Relaxed structures: I4/mcm W5Si3(101) on P63/mmc Ti2AlC(0001)

2 cells of W5Si3(101) on 12 of Ti2AlC(0001), with [010] along [1-210]; the film is strained by −2.0% and −4.6% in the plane and +3.4% along its normal. The learned potential PET-MAD placed the film on the substrate, for up to three pairs of terminations. DFT then relaxed up to 6 Å on each side of the interface, with the rest of the substrate held and the rest of the film rigid, and the same atoms of each slab alone.

The strained slab of I4/mcm W5Si3(101) alone (36 Si and 60 W atoms), relaxed in r2SCAN+rVV10:
96
Lattice="-4.578 -7.9293 0 9.156 -5.2862 0 0 0 25.6" pbc="T T F"
W 2.089 -8.538 6.736
Si 0.113 -6.977 6.743
Si 6.981 -5.656 6.743
W -0.2 -1.931 6.735
Si -2.614 -8.655 6.795
Si 4.253 -7.333 6.795
Si -2.835 -5.263 6.85
Si 4.032 -3.941 6.851
W 1.84 -11.191 7.031
W -0.449 -4.583 7.031
W 4.574 -12.365 7.192
W 2.285 -5.757 7.191
W -0.316 -9.357 7.488
W 6.551 -8.035 7.488
W 4.161 -9.732 7.914
W 1.871 -3.124 7.914
W -1.762 -6.966 8.643
W 5.104 -5.644 8.643
Si 1.855 -9.636 9.06
Si -0.434 -3.028 9.06
W 2.733 -12.007 9.273
W 2.658 -7.361 9.277
W 0.444 -5.399 9.273
W 0.369 -0.753 9.277
Si -1.813 -9.288 9.455
Si 5.054 -7.967 9.455
W -2.342 -4.506 9.565
W 4.525 -3.184 9.565
Si 5.199 -11.588 9.722
Si 2.91 -4.98 9.722
W 0.272 -8.112 10.27
W 7.139 -6.791 10.27
W 3.954 -9.723 10.86
W 1.665 -3.115 10.86
Si -1.065 -6.231 11.206
Si 5.802 -4.91 11.206
W 3.708 -12.485 11.63
W -2.621 -8.052 11.571
W 4.246 -6.731 11.571
W 1.419 -5.878 11.63
Si -0.862 -9.848 11.671
Si 6.005 -8.526 11.671
W 1.582 -10.49 11.789
W -0.707 -3.882 11.789
Si 2.332 -8.19 12.067
Si 0.043 -1.583 12.067
W -3.146 -5.603 12.456
W 3.721 -4.281 12.456
W 0.063 -8.024 13.148
W 6.93 -6.703 13.148
Si 3.74 -10.721 13.529
Si 1.451 -4.113 13.529
W 4.523 -8.441 13.793
W 2.234 -1.833 13.793
W 4.664 -13.034 13.95
Si 0.085 -10.395 13.906
Si 6.952 -9.073 13.906
W 2.375 -6.426 13.95
W -0.449 -5.582 14.037
W 6.418 -4.26 14.037
Si -2.025 -7.395 14.357
Si 4.842 -6.073 14.357
W 2.134 -9.196 14.73
W -0.155 -2.588 14.73
W 5.828 -10.8 15.333
W 3.539 -4.193 15.333
Si 0.86 -7.33 15.813
Si 7.727 -6.009 15.813
W -0.727 -9.133 15.988
W 6.14 -7.811 15.988
Si 1.039 -10.972 16.101
Si -1.25 -4.364 16.101
W 3.439 -11.567 16.334
W -3.535 -8.244 16.27
W 3.332 -6.922 16.27
W 1.15 -4.96 16.334
Si 4.196 -9.281 16.429
Si 1.907 -2.673 16.429
W -1.287 -6.709 16.994
W 5.58 -5.388 16.994
W 1.916 -9.21 17.644
W -0.373 -2.602 17.644
W 6.364 -9.602 18.029
W 4.075 -2.994 18.029
W 1.493 -6.574 18.372
W 8.36 -5.253 18.372
W 4.25 -7.79 18.473
W 1.961 -1.182 18.473
Si -0.241 -8.424 18.7
Si 6.626 -7.103 18.7
Si -3.183 -6.711 18.718
Si 3.684 -5.39 18.718
Si 1.824 -11.607 18.758
W 3.994 -10.428 18.836
Si -0.465 -4.999 18.758
W 1.705 -3.82 18.836

The interface (24 Al, 24 C, 36 Si, 48 Ti and 60 W atoms), relaxed in r2SCAN+rVV10:
192
Lattice="-4.578 -7.9293 0 9.156 -5.2862 0 0 0 40.32" pbc="T T F"
Al 1.532 -11.456 7.192
Al 4.584 -11.456 7.192
Al -3.046 -8.812 7.192
Al 0.006 -8.812 7.192
Al 3.058 -8.812 7.192
Al 6.11 -8.812 7.192
Al -1.52 -6.169 7.192
Al 1.532 -6.169 7.192
Al 4.584 -6.169 7.192
Al 7.636 -6.169 7.192
Al 0.006 -3.526 7.192
Al 3.058 -3.526 7.192
Ti 1.527 -9.692 9.425
Ti 4.579 -9.692 9.425
Ti -3.051 -7.049 9.425
Ti 0.001 -7.049 9.425
Ti 3.053 -7.049 9.425
Ti 6.105 -7.049 9.425
Ti -1.525 -4.406 9.425
Ti 1.527 -4.406 9.425
Ti 4.579 -4.406 9.425
Ti 7.631 -4.406 9.425
Ti 0.001 -1.763 9.425
Ti 3.053 -1.762 9.425
C 3.053 -10.573 10.588
C -1.525 -7.93 10.588
C 1.527 -7.93 10.588
C 4.579 -7.93 10.588
C -3.051 -5.287 10.588
C 0.001 -5.287 10.588
C 3.053 -5.287 10.588
C 6.105 -5.287 10.588
C -1.525 -2.644 10.588
C 1.527 -2.644 10.588
C 4.579 -2.644 10.588
C 0.001 -0.001 10.588
Ti 4.579 -11.454 11.734
Ti 0.001 -8.811 11.734
Ti 3.053 -8.811 11.734
Ti 6.105 -8.811 11.734
Ti -1.525 -6.168 11.734
Ti 1.527 -6.168 11.734
Ti 4.579 -6.168 11.734
Ti 7.631 -6.168 11.734
Ti 0.001 -3.525 11.734
Ti 3.053 -3.525 11.734
Ti 6.105 -3.525 11.734
Ti 1.527 -0.882 11.734
Al 1.526 -9.691 13.983
Al 4.578 -9.691 13.983
Al -3.052 -7.048 13.983
Al 0 -7.048 13.983
Al 3.052 -7.048 13.983
Al 6.104 -7.048 13.983
Al -1.526 -4.405 13.983
Al 1.526 -4.405 13.983
Al 4.578 -4.405 13.983
Al 7.63 -4.405 13.983
Al 0 -1.762 13.983
Al 3.052 -1.762 13.983
Ti 1.541 -11.441 16.222
Ti 1.5 -6.165 16.223
Ti 4.593 -6.176 16.205
Ti 3.038 -3.511 16.236
Ti 4.58 -11.446 16.263
Ti 0.003 -8.798 16.259
Ti 3.057 -8.823 16.27
Ti 6.084 -8.813 16.254
Ti -1.517 -6.186 16.272
Ti 7.65 -6.169 16.255
Ti 0 -3.5 16.268
Ti 1.528 -0.899 16.282
C 3.054 -5.271 17.306
C 6.11 -5.289 17.344
C 3.054 -10.562 17.409
C 6.095 -10.578 17.382
C -1.502 -7.941 17.438
C 1.51 -7.927 17.418
C 4.585 -7.938 17.385
C 7.625 -7.9 17.393
C 0.002 -5.286 17.365
C 1.508 -2.644 17.438
C 4.582 -2.648 17.375
C 0.021 -0.021 17.388
Ti 3.029 -6.996 18.438
Ti 3.063 -12.33 18.516
Ti -1.548 -4.364 18.499
Ti 4.615 -4.423 18.488
Ti 1.484 -9.708 18.584
Ti -3.054 -7.071 18.553
Ti 6.086 -7.043 18.553
Ti 1.523 -4.424 18.552
Ti 3.064 -1.781 18.564
Ti 4.588 -9.715 18.706
Ti 0.043 -7.021 18.676
Ti -0.028 -1.768 18.722
Si -2.753 -8.804 20.625
Si 4.148 -7.655 20.627
Si -2.728 -5.361 20.561
Si 7.327 -5.863 20.747
W 1.91 -11.294 20.751
W 2.502 -5.748 20.812
W -0.294 -4.831 20.766
W 4.672 -12.273 20.923
Si 4.098 -3.968 20.886
W -0.234 -9.437 21.011
W 6.595 -8.219 21.02
Si 0.717 -7.253 21.29
W 1.891 -3.174 21.669
W 4.273 -9.85 21.811
W -1.621 -7.019 22.283
W 5.266 -5.729 22.326
Si -0.431 -3.013 22.413
Si 1.938 -9.653 22.567
W 2.871 -12.067 23.025
W 2.832 -7.422 23.003
W 0.524 -0.85 22.977
Si -1.654 -9.361 23.089
Si 5.234 -8.023 23.122
W 0.599 -5.346 23.075
W -2.16 -4.561 23.286
W 4.691 -3.219 23.325
Si 3.091 -5.029 23.437
Si 5.378 -11.664 23.478
W 0.423 -8.184 23.883
W 7.319 -6.88 23.913
W 4.111 -9.774 24.603
W 1.842 -3.174 24.594
Si -0.903 -6.307 24.932
Si 5.946 -4.996 24.922
W -2.483 -8.115 25.218
W 3.832 -12.555 25.336
W 4.379 -6.804 25.268
W 1.563 -5.947 25.345
Si -0.708 -9.882 25.373
Si 6.167 -8.574 25.371
W 1.728 -10.55 25.5
W -0.562 -3.937 25.5
Si 0.199 -1.647 25.746
Si 2.479 -8.262 25.763
W -2.998 -5.655 26.151
W 3.869 -4.334 26.151
W 0.211 -8.077 26.843
W 7.078 -6.755 26.843
Si 3.888 -10.773 27.224
Si 1.599 -4.165 27.224
W 4.67 -8.494 27.489
W 2.381 -1.886 27.489
Si 0.227 -10.448 27.63
W -4.351 -7.799 27.628
W 2.516 -6.477 27.628
Si -2.062 -3.841 27.63
W -0.302 -5.628 27.771
W 6.565 -4.307 27.771
Si -1.901 -7.434 28.001
Si 4.966 -6.113 28.001
W 2.278 -9.265 28.403
W -0.011 -2.658 28.403
W -3.176 -5.57 29.081
W 3.691 -4.248 29.081
Si 1.004 -7.387 29.49
Si 7.871 -6.066 29.49
W -0.596 -9.181 29.709
W 6.271 -7.86 29.709
Si 1.181 -10.995 29.849
Si -1.108 -4.388 29.849
W -3.374 -8.354 29.905
W 3.493 -7.033 29.905
W 3.571 -11.642 30.072
W 1.282 -5.034 30.072
Si 4.367 -9.348 30.21
Si 2.078 -2.74 30.21
W -1.122 -6.745 30.688
W 5.745 -5.424 30.688
W 2.073 -9.138 31.299
W -0.216 -2.53 31.299
W 6.512 -9.656 31.801
Si -3.471 -6.691 31.847
Si 3.396 -5.37 31.847
W 4.223 -3.048 31.801
W 1.376 -6.715 32.141
W 8.243 -5.393 32.141
W -2.405 -8.979 32.211
W 4.462 -7.657 32.211
Si 2.042 -11.367 32.473
Si -0.247 -4.76 32.473
W 4.158 -10.211 32.67
W 1.869 -3.604 32.67
Si 0.058 -8.746 32.798
Si 6.925 -7.425 32.798
W -1.342 -6.774 33.2
W 5.525 -5.452 33.2

The strained slab of I4/mcm W5Si3(101) alone (36 Si and 60 W atoms), relaxed in r2SCAN+rVV10:
96
Lattice="-4.578 -7.9293 0 9.156 -5.2862 0 0 0 25.92" pbc="T T F"
Si -2.748 -5.293 6.466
Si 4.119 -3.972 6.465
Si -2.815 -8.89 6.792
Si 4.052 -7.568 6.792
W 1.962 -11.577 6.952
W -0.327 -4.969 6.952
W 4.792 -12.282 7.148
W 2.503 -5.675 7.148
Si 0.73 -7.341 7.247
Si 7.597 -6.02 7.247
W -0.38 -9.531 7.275
W 6.488 -8.21 7.276
W 4.319 -9.86 7.893
W 2.03 -3.252 7.893
W -1.608 -6.996 8.193
W 5.259 -5.674 8.192
Si 1.88 -9.535 8.277
Si -0.409 -2.928 8.28
W 2.854 -11.947 9.207
W 2.768 -7.455 9.195
W 0.566 -5.339 9.207
W 0.479 -0.847 9.196
Si -1.714 -9.303 9.278
Si 5.153 -7.982 9.279
W -2.144 -4.501 9.363
W 4.724 -3.179 9.363
Si 5.427 -11.638 9.621
Si 3.139 -5.03 9.621
W 0.406 -8.197 9.987
W 7.273 -6.875 9.988
W 4.122 -9.792 10.735
W 1.832 -3.184 10.734
Si -0.904 -6.31 11.033
Si 5.962 -4.988 11.033
W -2.478 -8.107 11.377
W 4.389 -6.785 11.377
W 3.85 -12.553 11.477
Si -0.702 -9.892 11.486
Si 6.165 -8.57 11.486
W 1.561 -5.945 11.477
W 1.719 -10.553 11.636
W -0.57 -3.945 11.636
Si 2.484 -8.266 11.889
Si 0.195 -1.659 11.89
W -2.997 -5.651 12.279
W 3.87 -4.33 12.279
W 0.212 -8.073 12.971
W 7.079 -6.752 12.971
Si 3.889 -10.769 13.351
Si 1.6 -4.162 13.351
W 4.671 -8.49 13.616
W 2.382 -1.882 13.616
Si 0.228 -10.445 13.757
W -4.349 -7.795 13.756
W 2.518 -6.473 13.756
Si -2.061 -3.837 13.757
W -0.301 -5.624 13.899
W 6.566 -4.303 13.899
Si -1.9 -7.43 14.129
Si 4.967 -6.109 14.129
W 2.279 -9.262 14.531
W -0.01 -2.654 14.531
W -3.175 -5.566 15.209
W 3.692 -4.245 15.209
Si 1.005 -7.383 15.617
Si 7.872 -6.062 15.617
W -0.595 -9.177 15.836
W 6.272 -7.856 15.836
Si 1.182 -10.991 15.977
W -3.373 -8.351 16.033
W 3.494 -7.029 16.033
Si -1.107 -4.384 15.977
W 3.572 -11.638 16.2
W 1.283 -5.03 16.2
Si 4.368 -9.344 16.337
Si 2.079 -2.736 16.337
W -1.121 -6.741 16.815
W 5.746 -5.42 16.815
W 2.074 -9.134 17.426
W -0.215 -2.526 17.426
W 6.513 -9.652 17.928
W 4.224 -3.044 17.928
Si -3.47 -6.687 17.975
Si 3.397 -5.366 17.975
W -2.404 -8.975 18.338
W 4.463 -7.654 18.338
W 1.378 -6.711 18.269
W 8.244 -5.389 18.269
Si 2.043 -11.363 18.601
Si -0.246 -4.756 18.601
W 4.159 -10.208 18.797
W 1.87 -3.6 18.797
Si 0.059 -8.742 18.926
Si 6.926 -7.421 18.926
W -1.341 -6.77 19.327
W 5.526 -5.448 19.327

The interface (24 Al, 24 C, 36 Si, 48 Ti and 60 W atoms), relaxed in r2SCAN+rVV10:
192
Lattice="-4.578 -7.9293 0 9.156 -5.2862 0 0 0 40.32" pbc="T T F"
Al 1.532 -11.456 7.198
Al 4.584 -11.456 7.198
Al -3.046 -8.812 7.198
Al 0.006 -8.812 7.198
Al 3.058 -8.812 7.198
Al 6.11 -8.812 7.198
Al -1.52 -6.169 7.198
Al 1.532 -6.169 7.198
Al 4.584 -6.169 7.198
Al 7.636 -6.169 7.198
Al 0.006 -3.526 7.198
Al 3.058 -3.526 7.198
Ti 1.527 -9.692 9.431
Ti 4.579 -9.692 9.431
Ti -3.051 -7.049 9.431
Ti 0.001 -7.049 9.431
Ti 3.053 -7.049 9.431
Ti 6.105 -7.049 9.431
Ti -1.525 -4.406 9.431
Ti 1.527 -4.406 9.431
Ti 4.579 -4.406 9.431
Ti 7.631 -4.406 9.431
Ti 0.001 -1.763 9.431
Ti 3.053 -1.762 9.431
C 3.053 -10.573 10.595
C -1.525 -7.93 10.595
C 1.527 -7.93 10.595
C 4.579 -7.93 10.595
C -3.051 -5.287 10.595
C 0.001 -5.287 10.595
C 3.053 -5.287 10.595
C 6.105 -5.287 10.595
C -1.525 -2.644 10.595
C 1.527 -2.644 10.595
C 4.579 -2.644 10.595
C 0.001 -0.001 10.595
Ti 4.579 -11.454 11.741
Ti 0.001 -8.811 11.741
Ti 3.053 -8.811 11.741
Ti 6.105 -8.811 11.741
Ti -1.525 -6.168 11.741
Ti 1.527 -6.168 11.741
Ti 4.579 -6.168 11.741
Ti 7.631 -6.168 11.741
Ti 0.001 -3.525 11.741
Ti 3.053 -3.525 11.741
Ti 6.105 -3.525 11.741
Ti 1.527 -0.882 11.741
Al 1.526 -9.691 13.99
Al 4.578 -9.691 13.99
Al -3.052 -7.048 13.99
Al 0 -7.048 13.99
Al 3.052 -7.048 13.99
Al 6.104 -7.048 13.99
Al -1.526 -4.405 13.99
Al 1.526 -4.405 13.99
Al 4.578 -4.405 13.99
Al 7.63 -4.405 13.99
Al 0 -1.762 13.99
Al 3.052 -1.762 13.99
Ti 6.079 -8.814 16.224
Ti -1.53 -6.2 16.241
Ti 4.597 -6.153 16.232
Ti 7.629 -6.136 16.232
Ti 0.034 -3.545 16.232
Ti 1.523 -11.43 16.301
Ti 4.562 -11.428 16.265
Ti -0.002 -8.821 16.304
Ti 3.055 -8.82 16.286
Ti 1.512 -6.179 16.25
Ti 3.031 -3.51 16.28
Ti 1.542 -0.908 16.264
C 7.631 -7.918 17.324
C -0.018 -10.558 17.432
C 6.078 -10.561 17.366
C -1.534 -7.95 17.428
C 1.527 -7.933 17.408
C 4.597 -7.93 17.391
C 0.007 -5.329 17.373
C 3.021 -5.271 17.357
C 6.124 -5.264 17.386
C 0.018 -0.011 17.362
C 3.049 -10.53 17.467
C 1.532 -2.675 17.474
Ti -1.512 -4.393 18.421
Ti -3.092 -7.032 18.541
Ti 3.091 -6.996 18.482
Ti 6.153 -7.05 18.518
Ti 4.506 -4.415 18.53
Ti -0.023 -1.812 18.509
Ti 3.15 -12.278 18.587
Ti -0.018 -7.099 18.618
Ti 1.495 -9.678 18.69
Ti 4.575 -9.655 18.684
Ti 1.452 -4.466 18.673
Ti 3.035 -1.77 18.66
Si 6.401 -8.982 20.514
W -1.308 -5.755 20.595
W 6.064 -4.721 20.559
Si -2.113 -7.996 20.7
Si 4.693 -6.699 20.658
Si 4.509 -2.768 20.763
W 2.516 -7.613 20.919
W 0.243 -0.815 20.937
W -0.125 -3.5 21.171
W 5.255 -11.243 21.309
W 2.44 -10.291 21.292
W 3.02 -4.705 21.263
W 0.153 -8.361 21.519
Si 0.928 -5.886 21.705
W 7.012 -6.974 21.766
Si 7.918 -4.652 22.179
W 2.409 -2.156 22.201
W 4.645 -8.719 22.342
W -1.281 -5.867 23.085
W 5.543 -4.536 23.111
Si 2.305 -8.493 23.275
Si 0.102 -1.923 23.32
W 3.172 -6.236 23.642
W 0.975 -4.222 23.627
W 3.26 -10.738 23.743
Si -1.283 -8.248 23.674
W -3.668 -7.563 23.651
Si 5.547 -6.904 23.779
W 0.493 -10.002 23.929
W -1.784 -3.383 23.94
Si 3.389 -3.845 24.039
Si 5.72 -10.457 24.096
W 0.781 -7.019 24.559
W 7.652 -5.692 24.582
W 2.182 -1.989 25.212
W 4.476 -8.598 25.271
Si -0.521 -5.118 25.586
Si 6.336 -3.803 25.611
W -2.094 -6.953 25.887
W 4.762 -5.631 25.911
W 4.219 -11.376 26.009
Si -0.356 -8.725 26.009
Si 6.511 -7.403 26.009
W 1.93 -4.768 26.009
W 2.067 -9.359 26.15
W -0.222 -2.751 26.15
Si 2.849 -7.078 26.409
Si 0.56 -0.47 26.409
W 6.528 -9.776 26.798
W 4.239 -3.168 26.798
W 0.58 -6.912 27.49
W 7.447 -5.59 27.49
Si 4.257 -9.608 27.87
Si 1.968 -3 27.87
W -1.834 -8.648 28.148
W 5.033 -7.327 28.148
W 5.169 -11.917 28.264
Si 0.593 -9.284 28.261
Si 7.46 -7.962 28.261
W 2.88 -5.31 28.264
W 2.358 -11.067 28.405
W 0.069 -4.46 28.405
Si -1.526 -6.257 28.64
Si 5.341 -4.935 28.64
W 2.639 -8.086 29.071
W 0.35 -1.479 29.071
W 6.346 -9.677 29.731
W 4.057 -3.069 29.731
Si 1.363 -6.2 30.137
Si 8.23 -4.878 30.137
W -0.202 -8.006 30.345
W 6.665 -6.684 30.345
Si 1.563 -9.858 30.493
W -2.998 -7.128 30.527
W 3.869 -5.807 30.527
Si -0.726 -3.25 30.493
W 3.964 -10.444 30.644
W 1.675 -3.836 30.644
Si 4.705 -8.156 30.863
Si 2.416 -1.549 30.863
W -0.75 -5.582 31.41
W 6.117 -4.261 31.41
W 2.396 -7.972 31.919
W 0.107 -1.364 31.919
W 0.015 -9.64 32.389
W 6.882 -8.319 32.389
Si -3.026 -5.373 32.516
Si 3.841 -4.051 32.516
W 4.176 -12.134 32.69
W -2.144 -7.831 32.741
W 4.723 -6.509 32.741
W 1.887 -5.527 32.69
Si 2.504 -10.289 32.939
Si 0.216 -3.682 32.939
Si 0.245 -7.283 33.182
Si 7.112 -5.962 33.182

The strained slab of I4/mcm W5Si3(101) alone (36 Si and 60 W atoms), relaxed in r2SCAN+rVV10:
96
Lattice="-4.578 -7.9293 0 9.156 -5.2862 0 0 0 26.88" pbc="T T F"
Si 5.057 -7.307 6.784
W -1.339 -5.758 7.217
Si 6.428 -9.072 7.321
W 5.287 -4.857 7.301
Si -2.091 -7.888 7.919
Si 7.663 -4.428 7.915
Si 4.429 -2.559 7.886
W 2.854 -7.255 7.957
W 0.267 -0.884 7.979
Si 0.909 -5.716 8.101
W 2.251 -10.061 8.214
W -0.318 -3.502 8.323
W 5.29 -11.241 8.361
W 3.014 -4.591 8.515
W 0.309 -8.08 8.591
W 6.922 -6.825 8.574
W 4.658 -8.698 9.145
W 2.311 -2.094 9.221
W -1.249 -5.823 9.764
W 5.627 -4.522 9.768
Si 2.366 -8.524 10.241
Si 0.036 -1.91 10.305
W 3.24 -10.897 10.454
W -3.708 -7.572 10.484
W 0.947 -4.273 10.499
Si -1.301 -8.176 10.567
Si 5.547 -6.865 10.613
W 3.152 -6.263 10.601
W 0.434 -9.97 10.732
W -1.859 -3.36 10.786
Si 5.705 -10.472 10.917
Si 3.45 -3.876 11.026
W 0.755 -7.017 11.451
W 7.605 -5.661 11.472
W 4.447 -8.622 12.088
W 2.143 -1.999 12.093
Si -0.568 -5.11 12.397
Si 6.289 -3.767 12.389
W -2.123 -6.939 12.734
W 4.758 -5.615 12.771
W 4.191 -11.378 12.858
Si -0.384 -8.727 12.859
Si 6.483 -7.406 12.859
W 1.902 -4.771 12.858
W 2.039 -9.361 13
W -0.25 -2.753 13
Si 2.821 -7.08 13.258
Si 0.532 -0.472 13.258
W 6.5 -9.779 13.647
W 4.211 -3.171 13.647
W 0.552 -6.914 14.339
W 7.419 -5.593 14.339
Si 4.229 -9.611 14.72
Si 1.94 -3.003 14.72
W -1.862 -8.651 14.998
W 5.005 -7.329 14.998
W 5.141 -11.92 15.113
Si 0.565 -9.286 15.111
Si 7.432 -7.964 15.111
W 2.852 -5.312 15.113
W 2.329 -11.07 15.255
W 0.04 -4.462 15.255
Si -1.554 -6.259 15.49
Si 5.313 -4.938 15.49
W 2.611 -8.089 15.92
W 0.322 -1.481 15.92
W 6.318 -9.68 16.58
W 4.029 -3.072 16.58
Si 1.334 -6.202 16.986
Si 8.201 -4.881 16.986
W -0.23 -8.008 17.194
W 6.637 -6.687 17.194
Si 1.535 -9.86 17.343
Si -0.754 -3.252 17.343
W -3.026 -7.131 17.376
W 3.841 -5.809 17.376
W 3.936 -10.446 17.494
W 1.647 -3.838 17.494
Si 4.677 -8.159 17.712
Si 2.388 -1.551 17.712
W -0.778 -5.585 18.259
W 6.089 -4.263 18.259
W 2.368 -7.974 18.769
W 0.079 -1.366 18.769
W -0.013 -9.642 19.238
W 6.854 -8.321 19.238
Si -3.054 -5.376 19.365
Si 3.813 -4.054 19.365
W 4.148 -12.137 19.539
W 1.859 -5.529 19.539
W -2.172 -7.833 19.591
W 4.694 -6.511 19.591
Si 2.476 -10.292 19.788
Si 0.187 -3.684 19.788
Si 0.217 -7.286 20.031
Si 7.084 -5.964 20.031
